Relaxed structures from a DFT study of pyrrole adsorbed on amorphous Al2O3 with 7.2 OH per nm²

They can include metastable forms and reference structures, such as a clean host or a free molecule. Learned potentials proposed many of the starting structures, and made any amorphous part.

A slab (Al36C4H19NO61), relaxed in r2SCAN+rVV10 with the first 52 atoms held:
121
Lattice="10.3634 0 0 -0.0736 10.699 0 0 0 33" pbc="T T F"
H 0.559 4.656 5
H 9.607 0.713 5.199
H 5.632 10.403 5.731
O 0.467 5.129 5.829
O 9.748 10.666 5.761
H 9.216 6.821 6.071
O 5.081 10.394 6.52
H 5.85 3.325 6.611
H 1.074 0.032 6.696
O 8.667 6.339 6.703
O 9.895 2.857 6.856
O 7.309 9.059 6.923
O 7.394 1.112 7.008
O 5.21 2.731 7.013
O 2.407 3.369 7.13
Al 9.449 4.684 7.081
Al 1.776 5.05 7.104
O 2.843 6.349 7.106
Al 8.641 10.293 7.097
O 1.708 0.529 7.281
Al 1.059 2.227 7.485
Al 5.694 1.061 7.626
O 7.882 4.029 7.639
O 9.609 8.793 7.656
Al 5.698 9.097 7.78
Al 8.473 2.212 7.85
Al 8.071 7.673 7.858
O 3.776 9.044 8.201
Al 3.864 3.176 8.336
O 0.419 4.942 8.326
O 9.387 0.712 8.424
Al 3.141 7.388 8.432
O 4.031 1.361 8.509
O 6.329 7.542 8.528
Al 2.936 10.63 8.5
O 5.972 10.427 8.972
Al 6.879 4.149 9.114
O 0.801 2.328 9.245
O 5.134 4.168 9.174
Al 10.305 8.272 9.16
O 1.593 7.613 9.329
O 9.011 7.104 9.36
O 7.605 2.534 9.503
O 2.728 4.054 9.619
Al 0.226 0.58 9.739
O 4.096 6.629 9.674
Al 0.954 4.024 9.782
O 1.936 10.629 9.955
O 7.274 5.504 10.122
Al 5.875 6.843 10.183
O 9.971 9.604 10.252
Al 4.009 4.947 10.604
Al 5.885 10.122 10.642
Al 8.893 5.928 10.705
O 10.066 4.554 10.956
Al 8.009 1.816 11.091
Al 1.992 7.283 11.08
O 9.729 1.31 11.205
O 6.367 8.45 11.194
O 4.384 10.54 11.501
O 6.882 0.551 11.579
O 2.474 5.656 11.559
O 5.236 5.971 11.618
O 0.281 7.436 11.672
Al 2.549 10.396 11.692
O 4.488 3.602 11.812
Al 10.093 9.138 11.9
O 2.755 8.527 12.073
O 7.613 3.119 12.181
O 2.3 1.438 12.309
O 8.622 5.926 12.514
O 0.89 10.233 12.521
Al 0.376 1.216 12.718
Al 3.505 2.549 12.809
Al 6.013 3.341 12.802
Al 9.693 4.347 12.83
Al 7.067 8.514 12.874
Al 5.339 0.225 13.048
O 8.816 8.611 12.954
Al 2.25 5.403 13.286
Al 5.144 6.146 13.321
O 0.205 2.882 13.355
O 5.066 1.91 13.491
O 0.551 5.523 13.55
Al 9.953 7.051 13.457
H 1.599 3.345 13.811
O 2.559 3.722 13.779
O 6.495 7.15 13.804
O 6.607 9.99 13.79
O 6.042 4.722 13.929
O 3.5 6.542 13.881
Al 2.858 8.345 13.946
O 3.842 10.013 13.911
O 9.441 0.823 13.965
Al 7.653 5.632 14.104
O 0.993 8.049 14.176
O 8.648 4.157 14.37
Al 8.015 10.669 14.689
Al 9.248 2.507 14.763
O 8.857 6.764 14.946
H 3.833 10.233 14.862
H 0.88 8.27 15.109
O 7.633 1.611 15.317
H 8.557 7.61 15.34
H 6.806 1.917 15.709
O 3.02 8.523 15.712
O 8.383 9.409 15.83
O 10.31 2.474 16.159
H 3.103 7.731 16.242
H 1.797 2.205 16.303
N 2.797 2.054 16.482
H 3.463 4.076 16.526
H 8.895 9.628 16.61
C 3.374 0.836 16.718
C 3.722 3.039 16.662
H 2.733 10.618 16.676
H 10.082 3.011 16.918
C 4.7 1.046 17.041
C 4.92 2.45 17.01
H 5.41 0.275 17.302
H 5.824 2.982 17.267

A slab (Al36C4H19NO61), relaxed in r2SCAN+rVV10 with the first 52 atoms held:
121
Lattice="10.3634 0 0 -0.0736 10.699 0 0 0 33" pbc="T T F"
H 0.559 4.656 5
H 9.607 0.713 5.199
H 5.632 10.403 5.731
O 0.467 5.129 5.829
O 9.748 10.666 5.761
H 9.216 6.821 6.071
O 5.081 10.394 6.52
H 5.85 3.325 6.611
H 1.074 0.032 6.696
O 8.667 6.339 6.703
O 9.895 2.857 6.856
O 7.309 9.059 6.923
O 7.394 1.112 7.008
O 5.21 2.731 7.013
O 2.407 3.369 7.13
Al 9.449 4.684 7.081
Al 1.776 5.05 7.104
O 2.843 6.349 7.106
Al 8.641 10.293 7.097
O 1.708 0.529 7.281
Al 1.059 2.227 7.485
Al 5.694 1.061 7.626
O 7.882 4.029 7.639
O 9.609 8.793 7.656
Al 5.698 9.097 7.78
Al 8.473 2.212 7.85
Al 8.071 7.673 7.858
O 3.776 9.044 8.201
Al 3.864 3.176 8.336
O 0.419 4.942 8.326
O 9.387 0.712 8.424
Al 3.141 7.388 8.432
O 4.031 1.361 8.509
O 6.329 7.542 8.528
Al 2.936 10.63 8.5
O 5.972 10.427 8.972
Al 6.879 4.149 9.114
O 0.801 2.328 9.245
O 5.134 4.168 9.174
Al 10.305 8.272 9.16
O 1.593 7.613 9.329
O 9.011 7.104 9.36
O 7.605 2.534 9.503
O 2.728 4.054 9.619
Al 0.226 0.58 9.739
O 4.096 6.629 9.674
Al 0.954 4.024 9.782
O 1.936 10.629 9.955
O 7.274 5.504 10.122
Al 5.875 6.843 10.183
O 9.971 9.604 10.252
Al 4.009 4.947 10.604
Al 5.896 10.126 10.647
Al 8.891 5.936 10.699
O 10.048 4.546 10.947
Al 8.024 1.816 11.084
Al 1.985 7.269 11.083
O 9.75 1.324 11.214
O 6.37 8.445 11.191
O 4.393 10.523 11.513
O 6.913 0.549 11.565
O 2.47 5.649 11.561
O 5.234 5.968 11.618
O 0.26 7.419 11.66
Al 2.553 10.385 11.692
O 4.512 3.567 11.777
Al 10.085 9.12 11.896
O 2.738 8.524 12.072
O 7.65 3.122 12.189
O 2.312 1.415 12.336
O 8.6 5.922 12.511
O 0.879 10.213 12.526
Al 0.406 1.193 12.71
Al 3.492 2.584 12.843
Al 6.017 3.324 12.78
Al 9.65 4.353 12.799
Al 7.055 8.502 12.872
O 8.806 8.613 12.961
Al 5.309 0.213 13.073
O 0.282 2.908 13.319
Al 2.251 5.352 13.3
Al 5.125 6.129 13.322
O 5.075 1.903 13.494
O 0.532 5.503 13.524
Al 9.949 7.033 13.456
H 1.224 3.252 13.643
O 2.596 3.735 13.784
O 6.48 7.14 13.807
O 6.607 9.989 13.781
O 6.047 4.706 13.915
O 3.487 6.547 13.877
Al 2.844 8.321 13.95
O 3.845 9.981 13.932
O 9.437 0.894 13.956
Al 7.636 5.627 14.098
O 0.973 8.035 14.17
O 8.652 4.136 14.36
Al 8.03 10.657 14.655
Al 9.18 2.503 14.835
O 8.848 6.74 14.944
H 3.835 10.182 14.888
H 0.851 8.286 15.094
H 8.56 7.59 15.339
O 7.622 1.57 15.356
H 6.781 1.843 15.75
O 2.974 8.514 15.721
O 8.455 9.405 15.784
H 1.922 2.243 16.184
O 10.312 2.497 16.158
H 3.043 7.722 16.252
N 2.893 2.043 16.426
H 3.691 4.015 16.42
C 3.869 2.972 16.622
H 8.879 9.646 16.608
C 3.371 0.798 16.732
H 2.674 10.619 16.682
H 10.248 3.198 16.808
C 4.689 0.932 17.121
C 5.003 2.318 17.06
H 5.333 0.128 17.442
H 5.92 2.798 17.366

A slab (Al36C4H19NO61), relaxed in r2SCAN+rVV10 with the first 52 atoms held:
121
Lattice="10.3634 0 0 -0.0736 10.699 0 0 0 33" pbc="T T F"
H 0.559 4.656 5
H 9.607 0.713 5.199
H 5.632 10.403 5.731
O 0.467 5.129 5.829
O 9.748 10.666 5.761
H 9.216 6.821 6.071
O 5.081 10.394 6.52
H 5.85 3.325 6.611
H 1.074 0.032 6.696
O 8.667 6.339 6.703
O 9.895 2.857 6.856
O 7.309 9.059 6.923
O 7.394 1.112 7.008
O 5.21 2.731 7.013
O 2.407 3.369 7.13
Al 9.449 4.684 7.081
Al 1.776 5.05 7.104
O 2.843 6.349 7.106
Al 8.641 10.293 7.097
O 1.708 0.529 7.281
Al 1.059 2.227 7.485
Al 5.694 1.061 7.626
O 7.882 4.029 7.639
O 9.609 8.793 7.656
Al 5.698 9.097 7.78
Al 8.473 2.212 7.85
Al 8.071 7.673 7.858
O 3.776 9.044 8.201
Al 3.864 3.176 8.336
O 0.419 4.942 8.326
O 9.387 0.712 8.424
Al 3.141 7.388 8.432
O 4.031 1.361 8.509
O 6.329 7.542 8.528
Al 2.936 10.63 8.5
O 5.972 10.427 8.972
Al 6.879 4.149 9.114
O 0.801 2.328 9.245
O 5.134 4.168 9.174
Al 10.305 8.272 9.16
O 1.593 7.613 9.329
O 9.011 7.104 9.36
O 7.605 2.534 9.503
O 2.728 4.054 9.619
Al 0.226 0.58 9.739
O 4.096 6.629 9.674
Al 0.954 4.024 9.782
O 1.936 10.629 9.955
O 7.274 5.504 10.122
Al 5.875 6.843 10.183
O 9.971 9.604 10.252
Al 4.009 4.947 10.604
Al 5.895 10.114 10.636
Al 8.891 5.934 10.7
O 10.055 4.552 10.952
Al 8.014 1.819 11.089
Al 1.988 7.272 11.085
O 9.741 1.326 11.21
O 6.38 8.443 11.187
O 4.392 10.524 11.481
O 6.888 0.551 11.575
O 2.476 5.654 11.569
O 5.233 5.976 11.623
O 0.266 7.426 11.664
Al 2.558 10.4 11.695
O 4.507 3.575 11.778
Al 10.095 9.128 11.898
O 2.735 8.533 12.07
O 7.63 3.123 12.182
O 2.312 1.43 12.329
O 8.61 5.93 12.512
O 0.88 10.228 12.533
Al 0.399 1.21 12.71
Al 6.009 3.334 12.784
Al 9.676 4.367 12.811
Al 3.491 2.593 12.852
Al 7.061 8.498 12.869
Al 5.351 0.238 13.014
O 8.812 8.623 12.964
O 0.302 2.922 13.315
Al 2.265 5.361 13.311
Al 5.122 6.14 13.328
O 5.075 1.906 13.484
O 0.547 5.524 13.538
Al 9.953 7.044 13.459
H 1.234 3.255 13.654
O 2.621 3.751 13.806
O 6.485 7.143 13.808
O 6.6 9.978 13.773
O 9.409 0.915 13.929
O 6.043 4.715 13.92
O 3.486 6.58 13.886
Al 2.844 8.351 13.942
O 3.839 10.012 13.879
Al 7.637 5.628 14.095
O 0.972 8.06 14.181
O 8.656 4.14 14.347
Al 8.025 10.657 14.635
H 3.816 10.314 14.801
Al 9.129 2.501 14.859
O 8.849 6.742 14.943
H 0.757 8.468 15.028
O 7.574 1.558 15.314
H 8.563 7.587 15.347
O 3 8.574 15.727
H 6.789 1.76 15.847
O 8.488 9.421 15.773
H 2.134 1.434 16.11
O 10.165 2.432 16.23
H 2.846 7.786 16.251
C 3.153 1.473 16.469
H 0.146 3.229 16.63
H 3.697 3.585 16.598
H 8.879 9.694 16.604
H 3.429 10.071 16.658
N 3.849 0.332 16.784
C 3.957 2.551 16.756
C 5.081 0.666 17.273
C 5.178 2.044 17.274
H 5.701 10.604 17.593
H 6.006 2.619 17.662
